Relaxed surfaces of Sc2W3O12 (P213)

Miller indices refer to the conventional cell with roughly a = 10.8 Å. A slab's termination, or an adsorbate's site, needn't be the most stable one. Unless it was free, the lattice is the bulk crystal's, which may come from another functional.

A (210) slab (240 O, 40 Sc and 60 W atoms), relaxed in r2SCAN with the first 128 atoms held:
340
Lattice="10.9803 0 0 0 24.5527 0 0 0 42.5368" pbc="T T F"
O 7.815 3.252 16.727
O 3.691 9.469 16.752
O 8.259 6.109 16.876
O 5.68 7.376 16.898
Sc 4.233 11.508 16.92
O 7.429 14.899 16.915
O 8.098 19.772 16.905
O 10.489 4.281 17.116
Sc 1.257 5.473 17.126
O 4.94 13.439 17.149
O 5.3 19.086 17.182
Sc 1.796 24.508 17.161
O 6.041 0.917 17.271
O 2.882 6.744 17.281
W 5.738 14.994 17.44
W 8.772 4.53 17.498
W 7.699 10.645 17.452
W 4.143 7.956 17.567
O 10.785 20.708 17.602
O 5.982 10.8 17.88
W 6.837 19.273 18.047
O 1.197 1.61 18.296
O 9.783 13.843 18.318
O 3.552 24.407 18.299
O 0.195 6.74 18.448
O 3.062 17.647 18.371
O 0.61 23.353 18.445
W 5.242 0.217 18.69
O 3.165 11.602 18.689
O 7.289 17.714 18.768
O 1.799 4.384 18.858
O 8.655 10.495 18.937
W 10.732 21.88 18.936
O 5.685 15.358 19.178
O 6.1 23.297 19.181
O 8.552 4.45 19.256
O 4.293 8.254 19.308
O 6.687 20.487 19.33
O 9.042 22.244 19.327
W 1.347 2.824 19.579
O 0.492 11.297 19.746
O 5.295 1.39 20.024
W 9.633 14.141 20.059
W 3.281 17.567 20.129
W 0.248 7.103 20.186
W 2.209 11.452 20.175
O 8.372 15.353 20.345
O 10.791 3.011 20.445
O 0.55 21.18 20.355
O 10.43 8.659 20.478
Sc 6.747 16.625 20.5
O 4.999 17.817 20.51
Sc 7.287 22.142 20.465
O 2.608 2.326 20.721
O 1.938 7.198 20.711
Sc 9.723 10.59 20.706
O 0.19 14.721 20.728
O 2.769 15.988 20.751
O 9.181 12.629 20.874
O 2.325 18.846 20.9
O 10.37 5.827 21.07
O 2.721 10.007 21.065
Sc 9.184 4.107 21.223
O 2.428 12.907 21.165
Sc 3.694 8.169 21.313
O 7.918 23.922 21.371
O 8.211 2.269 21.472
O 4.88 6.45 21.467
O 7.815 17.983 21.637
O 3.691 24.2 21.663
Sc 4.233 1.687 21.831
O 7.429 5.078 21.825
O 8.098 9.951 21.816
O 8.259 20.841 21.786
O 5.68 22.108 21.809
O 10.489 19.012 22.027
Sc 1.257 20.204 22.037
O 4.94 3.618 22.059
O 5.3 9.265 22.092
Sc 1.796 14.686 22.072
O 6.041 15.649 22.182
O 2.882 21.476 22.192
W 7.699 0.824 22.362
W 5.738 5.173 22.35
W 8.772 19.262 22.408
O 10.785 10.887 22.513
W 4.143 22.688 22.478
O 5.982 0.979 22.79
W 6.837 9.452 22.958
O 9.783 4.022 23.228
O 3.552 14.585 23.21
O 1.197 16.342 23.207
O 3.062 7.826 23.281
O 0.61 13.532 23.355
O 0.195 21.471 23.359
O 3.165 1.781 23.6
W 5.242 14.949 23.601
O 7.289 7.893 23.679
O 8.655 0.674 23.847
W 10.732 12.059 23.846
O 1.799 19.115 23.769
O 5.685 5.537 24.089
O 6.1 13.476 24.092
O 6.687 10.666 24.241
O 9.042 12.422 24.237
O 8.552 19.182 24.166
O 4.293 22.986 24.219
W 1.347 17.556 24.49
O 0.492 1.476 24.657
O 5.295 16.121 24.935
W 9.633 4.32 24.969
W 3.281 7.746 25.039
W 2.209 1.631 25.085
W 0.248 21.835 25.097
O 8.372 5.532 25.256
O 0.55 11.359 25.266
Sc 6.747 6.804 25.41
O 4.999 7.996 25.42
Sc 7.287 12.321 25.376
O 10.791 17.743 25.355
O 10.43 23.39 25.388
Sc 9.723 0.769 25.617
O 0.19 4.9 25.638
O 2.608 17.057 25.631
O 1.938 21.93 25.622
O 2.769 6.167 25.661
O 9.181 2.808 25.784
O 2.325 9.024 25.81
O 4.259 19.032 7.797
O 1.292 22.516 8.282
O 0.184 2.131 8.383
O 10.086 9.155 8.432
O 2.78 12.713 8.598
O 3.162 6.979 8.771
O 6.522 18.079 9.419
W 4.869 18.915 9.385
O 1.479 0.272 9.944
O 0.631 6.247 9.889
W 1.253 23.063 9.9
W 9.519 9.124 10.034
W 0.357 2.158 10.073
O 8.06 10.255 10.149
W 2.35 6.636 10.233
O 5.143 12.428 10.227
W 3.307 12.563 10.208
O 4.93 20.517 10.213
O 3.803 17.892 10.384
O 10.45 3.705 10.507
O 9.097 7.433 10.46
O 2.024 2.701 10.638
O 10.576 22.783 10.584
O 10.154 1.031 10.938
Sc 9.972 5.567 10.894
O 2.605 11.083 10.899
Sc 6.826 11.585 10.869
O 2.526 22.201 10.88
O 3.168 5.255 11.054
O 10.841 9.692 11.111
Sc 7.343 17.566 11.102
O 2.655 13.966 11.156
O 2.392 8.1 11.296
O 4.775 1.619 11.473
Sc 9.252 23.956 11.52
Sc 3.592 3.35 11.578
O 7.376 0.347 11.673
O 7.998 13.023 11.663
O 8.341 15.879 11.725
O 8.151 19.251 11.689
O 8.058 22.181 11.726
O 8.197 5.005 11.907
Sc 4.062 21.455 11.871
O 10.649 14.151 11.97
O 4.995 23.331 12.044
Sc 1.65 9.741 12.151
O 5.74 17.546 12.191
W 5.722 0.37 12.311
O 5.431 4.235 12.286
O 6.071 10.655 12.418
W 8.942 14.344 12.414
Sc 1.52 15.087 12.395
O 2.783 16.588 12.445
O 3.322 19.524 12.374
W 3.987 17.907 12.606
W 7.645 20.723 12.612
O 10.82 6.072 12.691
O 5.909 20.719 12.893
W 6.971 4.526 13.094
O 3.478 9.752 13.374
O 1.075 11.43 13.397
O 2.98 2.961 13.48
O 0.194 16.401 13.503
O 9.783 23.793 13.479
O 0.666 8.657 13.677
W 5.156 10.01 13.823
O 3.148 21.786 13.769
O 7.462 3.023 13.912
O 5.774 0.728 14.062
W 10.742 7.196 14.068
O 1.886 14.105 14.087
O 8.736 14.27 14.162
O 8.503 20.683 14.161
O 6.787 5.794 14.337
O 9.047 7.594 14.417
O 5.944 8.521 14.354
O 4.187 17.908 14.376
W 1.306 12.538 14.74
O 0.496 21.109 14.79
O 5.252 11.231 15.108
W 3.281 2.837 15.228
W 0.178 16.933 15.207
W 2.218 21.345 15.195
W 9.657 24.039 15.235
O 10.314 18.489 15.359
Sc 6.742 1.908 15.546
O 0.514 6.43 15.475
Sc 7.282 7.387 15.548
O 8.348 0.625 15.557
O 5.006 3.097 15.557
O 10.759 12.809 15.593
O 2.813 1.244 15.839
O 1.834 17.093 15.807
Sc 9.735 20.456 15.796
O 0.198 0.146 15.85
O 2.527 11.946 15.865
O 2.342 4.096 16.042
O 2.834 19.868 15.975
O 10.295 15.692 16.144
O 9.313 22.519 16.078
Sc 9.173 13.943 16.327
O 2.348 22.712 16.318
O 7.903 9.2 16.449
Sc 3.677 18.013 16.369
O 8.194 12.103 16.558
O 4.872 16.266 16.569
O 2.704 0.173 25.979
O 10.362 20.563 25.968
O 2.413 3.076 26.088
O 7.838 14.117 26.218
Sc 9.167 18.816 26.168
Sc 3.683 22.886 26.21
O 4.805 21.137 26.393
O 7.833 8.181 26.495
O 3.823 14.31 26.459
O 8.324 16.961 26.562
O 8.018 0.331 26.672
O 8.303 11.032 26.698
O 5.688 12.131 26.687
Sc 4.245 16.373 26.741
O 7.324 19.736 26.73
O 5.269 24.02 26.944
Sc 1.792 4.889 26.989
O 10.496 9.179 26.98
Sc 1.252 10.368 26.991
O 2.858 11.651 26.98
O 6.005 5.846 27.061
O 4.824 18.34 27.177
W 8.771 9.439 27.308
W 4.167 12.79 27.301
W 7.708 15.484 27.341
W 5.669 19.896 27.33
O 10.743 1.045 27.429
O 5.986 15.72 27.747
W 6.796 24.291 27.797
O 3.557 4.682 28.12
O 0.453 3.755 28.183
O 1.297 6.483 28.2
O 9.677 18.921 28.161
O 3.013 16.146 28.376
O 3.246 22.559 28.375
O 7.376 22.724 28.45
W 5.252 5.08 28.469
O 0.284 11.548 28.475
O 1.972 9.253 28.625
W 10.646 2.266 28.714
O 8.639 15.043 28.768
O 6.156 3.619 28.86
O 5.684 20.428 29.034
O 6.566 0.847 29.139
O 8.47 9.316 29.056
O 4.293 13.036 29.058
O 8.968 2.525 29.163
W 1.481 7.75 29.443
O 0.419 16.11 29.644
O 5.33 6.205 29.846
W 2.155 16.106 29.925
W 9.477 18.922 29.93
O 0.581 1.622 30.119
O 8.273 20.241 30.092
Sc 7.01 21.742 30.142
W 3.452 22.485 30.123
W 0.232 11.906 30.226
O 8.812 17.305 30.163
O 10.921 8.041 30.251
O 0.25 19.283 30.346
Sc 7.14 2.535 30.385
O 10.485 13.498 30.492
O 2.707 7.271 30.629
O 5.159 22.678 30.566
Sc 9.552 15.374 30.666
O 2.568 14.648 30.811
O 2.661 17.578 30.848
O 2.851 20.95 30.811
O 1.886 11.929 30.864
O 2.507 23.806 30.873
Sc 9.082 8.926 30.959
Sc 3.762 12.873 31.017
O 10.265 10.658 31.064
O 7.882 4.177 31.241
O 5.351 2.585 31.426
Sc 1.853 19.263 31.435
O 8.145 22.863 31.381
O 8.658 7.021 31.483
O 8.095 1.194 31.638
Sc 4.482 6.709 31.643
O 4.664 11.245 31.599
Sc 1.335 0.691 31.668
O 8.016 14.628 31.657
O 7.514 9.576 31.899
O 4.96 8.572 32.029
O 5.086 14.046 31.953
O 3.607 4.844 32.077
O 9.293 18.937 32.153
W 7.841 5.64 32.304
O 10.42 16.312 32.324
W 8.797 24.266 32.329
O 10.633 24.401 32.31
O 2.57 2.021 32.388
W 4.028 3.152 32.502
W 5.847 10.119 32.463
O 6.121 6.03 32.647
O 6.97 12.004 32.593
W 6.744 13.766 32.637
O 1.032 18.75 33.118
W 10.359 17.914 33.152
O 8.652 5.298 33.766
O 8.27 24.116 33.938
O 4.596 3.122 34.105
O 5.675 10.145 34.154
O 6.782 14.313 34.254
O 9.749 17.797 34.74

A (320) slab (192 O, 32 Sc and 48 W atoms), relaxed in r2SCAN with the first 183 atoms held:
272
Lattice="10.9803 0 0 0 39.59 0 0 0 31.5758" pbc="T T F"
O 8.372 12.075 11.673
Sc 6.747 13.356 11.669
O 2.325 15.609 11.79
Sc 4.233 23.061 11.797
O 4.94 25.005 11.784
O 0.61 35.004 11.841
O 3.691 21.017 11.883
W 5.738 26.585 11.88
W 5.242 36.44 11.909
W 2.209 8.183 11.988
O 2.769 12.755 11.997
W 6.837 30.906 11.952
O 0.19 11.495 12.131
O 5.68 18.959 12.288
O 8.259 17.698 12.422
W 7.699 22.271 12.431
W 0.248 3.869 12.539
O 9.181 9.437 12.536
O 3.062 29.333 12.475
W 10.732 33.604 12.51
W 1.347 39.137 12.467
O 10.43 5.448 12.635
Sc 9.723 7.393 12.622
O 7.815 14.845 12.629
O 6.1 35.04 12.578
O 2.882 18.379 12.746
O 2.428 9.749 12.79
Sc 1.257 17.098 12.75
O 5.982 22.478 12.837
O 10.489 15.914 12.888
W 4.143 19.617 12.88
O 9.783 25.552 12.894
O 7.289 29.448 12.861
O 9.042 34.012 12.853
O 1.938 4.028 13.048
O 2.721 6.859 13.05
O 6.687 32.27 13.074
O 5.295 37.769 13.086
W 8.772 16.209 13.235
O 10.791 39.43 13.302
Sc 3.694 5.066 13.525
Sc 1.796 11.627 13.469
O 6.041 12.596 13.459
O 3.165 23.374 13.541
O 10.37 2.712 13.574
O 5.685 27.161 13.56
O 2.608 38.784 13.662
O 8.098 6.896 13.803
Sc 9.184 1.024 13.939
O 4.88 3.379 13.89
O 0.195 18.519 13.904
O 8.655 22.306 13.923
O 0.55 33.085 14.006
Sc 7.287 34.053 13.995
O 5.3 6.25 14.162
W 3.281 29.472 14.229
O 7.429 2.063 14.416
O 10.785 7.912 14.378
O 1.197 13.41 14.39
O 8.211 38.822 14.414
O 3.552 11.668 14.611
O 1.799 16.232 14.604
O 4.293 20.129 14.57
O 0.492 23.202 14.627
W 9.633 26.063 14.585
O 4.999 29.767 14.576
O 8.372 27.302 14.718
Sc 6.747 28.582 14.714
O 7.918 35.932 14.674
O 4.94 0.642 14.829
O 2.325 30.836 14.836
Sc 4.233 38.288 14.842
W 5.738 2.222 14.925
O 0.61 10.641 14.886
O 3.691 36.244 14.929
W 6.837 6.543 14.997
W 5.242 12.077 14.954
O 8.552 16.347 14.99
W 2.209 23.41 15.033
O 2.769 27.982 15.042
O 0.19 26.722 15.177
O 5.68 34.186 15.333
O 3.062 4.97 15.52
W 1.347 14.774 15.512
O 8.259 32.925 15.468
W 7.699 37.498 15.477
W 10.732 9.241 15.556
O 6.1 10.677 15.624
W 0.248 19.095 15.584
O 9.181 24.664 15.581
O 10.43 20.675 15.68
Sc 9.723 22.62 15.667
O 7.815 30.072 15.674
O 2.428 24.976 15.836
Sc 1.257 32.325 15.795
O 2.882 33.606 15.791
O 9.783 1.189 15.939
O 7.289 5.085 15.906
O 9.042 9.649 15.899
O 10.489 31.141 15.933
W 4.143 34.844 15.925
O 5.982 37.705 15.882
O 6.687 7.907 16.12
O 5.295 13.406 16.132
O 1.938 19.255 16.093
O 2.721 22.086 16.095
O 10.791 15.067 16.348
W 8.772 31.436 16.281
Sc 1.796 26.854 16.514
O 6.041 27.823 16.504
O 5.685 2.798 16.605
O 10.37 17.939 16.619
Sc 3.694 20.293 16.57
O 3.165 38.601 16.586
O 2.608 14.421 16.707
O 8.098 22.123 16.848
O 4.88 18.606 16.936
O 0.195 33.746 16.95
Sc 7.287 9.69 17.041
Sc 9.184 16.251 16.985
O 8.655 37.533 16.969
O 0.55 8.722 17.051
O 5.3 21.477 17.207
W 3.281 5.109 17.274
O 10.785 23.139 17.423
O 1.197 28.637 17.435
O 8.211 14.458 17.46
O 7.429 17.29 17.462
W 9.633 1.7 17.63
O 4.999 5.404 17.622
O 1.799 31.459 17.649
O 4.293 35.356 17.616
O 7.918 11.569 17.719
O 3.552 26.895 17.656
O 0.492 38.429 17.673
O 8.372 2.939 17.764
Sc 6.747 4.219 17.759
O 2.325 6.473 17.881
Sc 4.233 13.925 17.888
O 4.94 15.869 17.875
O 0.61 25.868 17.931
O 3.691 11.881 17.974
W 5.738 17.449 17.971
W 6.837 21.77 18.043
W 5.242 27.304 17.999
O 8.552 31.574 18.035
O 2.769 3.619 18.087
W 2.209 38.637 18.078
O 0.19 2.359 18.222
O 5.68 9.823 18.378
O 8.259 8.562 18.513
W 7.699 13.135 18.522
O 9.181 0.301 18.626
O 3.062 20.197 18.565
W 10.732 24.468 18.601
W 1.347 30.001 18.558
W 0.248 34.322 18.629
O 7.815 5.709 18.719
O 6.1 25.904 18.669
O 10.43 35.902 18.726
Sc 9.723 37.847 18.713
Sc 1.257 7.962 18.841
O 2.882 9.243 18.837
O 2.428 0.613 18.881
O 5.982 13.342 18.928
O 9.042 24.876 18.944
O 10.489 6.778 18.979
W 4.143 10.481 18.97
O 9.783 16.416 18.985
O 7.289 20.312 18.951
O 1.938 34.482 19.139
O 2.721 37.313 19.141
O 6.687 23.134 19.165
O 5.295 28.633 19.177
W 8.772 7.073 19.326
O 10.791 30.294 19.393
O 6.041 3.46 19.549
Sc 1.796 2.491 19.56
Sc 3.694 35.52 19.616
O 5.685 18.025 19.651
O 10.37 33.166 19.665
O 2.608 29.648 19.752
O 8.098 37.35 19.893
O 2.67 32.542 7.32
O 0.292 27.893 7.59
O 1.232 23.456 8.05
O 0.332 18.695 8.29
O 0.185 32.05 8.621
W 1.922 32.553 8.847
O 1.573 25.982 9.291
W 0.541 27.754 9.262
O 2.683 14.004 9.48
O 1.961 34.273 9.471
W 1.4 24.201 9.568
O 2.203 28.451 9.71
O 8.737 18.611 9.763
W 10.605 18.946 9.835
O 9.814 10.333 9.866
O 10.673 29.319 9.912
Sc 10.016 31.063 9.922
O 2.762 31.337 9.882
O 10.165 26.738 9.998
O 10.836 20.602 10.285
O 2.871 23.537 10.428
O 10.831 24.083 10.471
O 6.053 36.954 10.491
O 3.154 8.125 10.557
Sc 3.597 29.482 10.564
Sc 1.838 35.965 10.624
O 8.124 31.214 10.729
O 0.134 3.355 10.908
O 4.904 27.793 10.858
Sc 9.274 25.302 10.998
W 3.213 14.208 11.087
O 5.093 14.224 11.058
O 0.436 17.882 11.065
Sc 7.433 18.868 11.125
O 5.318 30.635 11.092
O 1.255 37.797 11.199
O 8.107 23.588 11.321
O 7.411 26.365 11.323
O 10.815 32.23 11.383
W 9.658 10.823 11.503
O 3.536 35.948 11.47
O 0.442 7.919 11.604
O 7.875 20.735 11.56
O 1.796 0.999 11.689
O 10.672 19.113 19.665
O 8.632 13.141 19.959
Sc 9.071 31.423 20.001
O 5.257 0.751 20.069
O 0.576 23.931 20.079
Sc 7.205 24.92 20.226
W 9.932 17.671 20.3
O 4.561 33.927 20.35
O 5.115 36.735 20.304
W 3.285 20.188 20.353
O 4.277 10.941 20.613
O 7.426 32.269 20.601
W 5.098 2.363 20.656
O 3.216 2.762 20.744
Sc 6.909 19.481 20.767
O 5.01 20.409 20.81
O 7.828 26.793 20.829
O 8.559 29.684 20.811
Sc 4.388 29.241 20.897
W 6.808 36.539 20.939
O 8.589 7.241 21.023
O 8.243 18.118 20.957
O 2.782 18.689 20.976
O 4.865 31.233 20.997
O 7.003 34.787 21.014
O 2.34 21.558 21.136
W 5.765 32.799 21.194
O 5.409 25.095 21.255
O 3.598 27.402 21.4
O 10.911 17.056 21.57
O 8.148 23.838 21.624
Sc 1.331 23.079 21.73
W 7.742 28.344 21.729
O 7.98 20.934 21.796
O 6.012 28.783 21.994
O 2.596 24.605 22.124
W 3.999 25.78 22.128
O 5.78 2.43 22.225
W 8.744 22.394 22.516
O 10.577 22.457 22.476
O 6.896 37.16 22.527
O 5.747 33.046 22.874
O 8.515 28.17 23.238
O 4.459 26.041 23.745
O 8.236 22.517 24.136
